Relaxed structures from a DFT study of gaseous MgHCl; name: chlorohydridomagnesium

They can include metastable forms and fragments. An ion may have rearranged or come apart. Learned potentials proposed many of the starting structures.

The neutral form of MgHCl (1 Cl, 1 H and 1 Mg atoms, singlet), relaxed in ωB97X-D3(BJ):
3
pbc="F F F"
Mg -0.131 0.051 0.09
H -1.462 0.56 0.989
Cl 1.593 -0.611 -1.079

The cation of MgHCl (1 Cl, 1 H and 1 Mg atoms, charge +1, doublet), relaxed in ωB97X-D3(BJ):
3
pbc="F F F"
Mg 0.05 -0.012 -0.039
H -1.768 0.674 1.19
Cl 1.718 -0.662 -1.151

The anion of MgHCl (1 Cl, 1 H and 1 Mg atoms, charge -1, doublet), relaxed in ωB97X-D3(BJ):
3
pbc="F F F"
Mg 0.302 0.277 -0.593
H 1.551 0.149 0.668
Cl -1.853 -0.426 -0.075
